Relaxed point defects in Ta2S (Pbcm)

Each is one defect in a periodic cell, named by the atoms that it adds and removes. Nearby atoms may have rearranged, and its site needn't be the most stable one. Unless it was free, the lattice is the bulk crystal's, which may come from another functional.

One interstitial C atom (CS24Ta48), relaxed in r2SCAN with the lattice free:
73
Lattice="-7.3859 0.0138 -15.2783 14.7615 5.6092 15.2783 29.5434 -0.0552 30.5566" pbc="T T T"
Ta -0.706 0.622 -6.309
Ta 2.073 0.582 -5.255
Ta 2.073 0.582 -2.397
S 4.322 1.184 -1.472
S 6.046 4.263 0.041
Ta 6.666 2.233 1.367
Ta 8.079 5.032 1.382
S 4.326 1.497 1.497
Ta 9.457 2.225 2.356
Ta 7.45 0.738 3.804
Ta 4.795 2.09 3.802
Ta 7.303 3.555 3.817
Ta 9.955 4.901 3.804
Ta 9.455 2.222 5.276
S 11.712 1.484 6.13
S 10.422 4.309 6.107
Ta 6.682 2.206 6.236
S 13.432 4.249 7.585
S 8.704 1.365 7.651
Ta 14.082 0.514 8.99
Ta 15.444 3.366 9.012
S 11.708 1.17 9.098
S 10.41 4.117 9.079
Ta 12.69 3.227 9.853
Ta 16.832 0.555 9.957
Ta 12.209 0.69 11.452
Ta 14.851 2.005 11.452
Ta 17.309 3.511 11.452
C 12.26 4.433 11.452
Ta 14.602 4.856 11.452
Ta 16.832 0.555 12.948
Ta 12.69 3.227 13.051
S 19.108 1.313 13.798
S 17.775 4.091 13.761
Ta 14.082 0.514 13.914
Ta 15.444 3.366 13.892
S 16.081 1.393 15.291
S 20.831 4.141 15.27
Ta 21.453 2.178 16.668
Ta 22.848 5.004 16.655
S 19.102 1.472 16.794
S 17.807 4.293 16.769
Ta 24.227 2.195 17.628
Ta 20.065 5.019 17.62
Ta 22.222 0.71 19.1
Ta 19.566 2.063 19.102
Ta 22.075 3.528 19.087
Ta 24.727 4.874 19.1
Ta 24.228 2.198 20.548
Ta 20.056 5.023 20.529
S 26.488 1.458 21.389
S 25.193 4.279 21.414
Ta 21.438 2.206 21.537
Ta 22.851 5.004 21.522
S 23.467 1.379 22.892
S 28.217 4.127 22.913
Ta 30.249 3.341 24.286
S 26.494 1.299 24.385
S 25.161 4.078 24.422
Ta 27.451 3.402 25.275
Ta 26.853 0.795 26.73
Ta 29.615 2.026 26.73
Ta 32.263 3.58 26.73
Ta 29.5 4.818 26.73
Ta 27.451 3.402 28.186
S 32.568 4.076 29.104
Ta 28.837 0.567 29.213
Ta 30.249 3.341 29.175
S 30.861 1.323 30.531
S 32.579 4.268 32.076
Ta 34.828 4.996 32.932
Ta 34.837 4.992 35.841
Ta 37.619 4.977 36.806
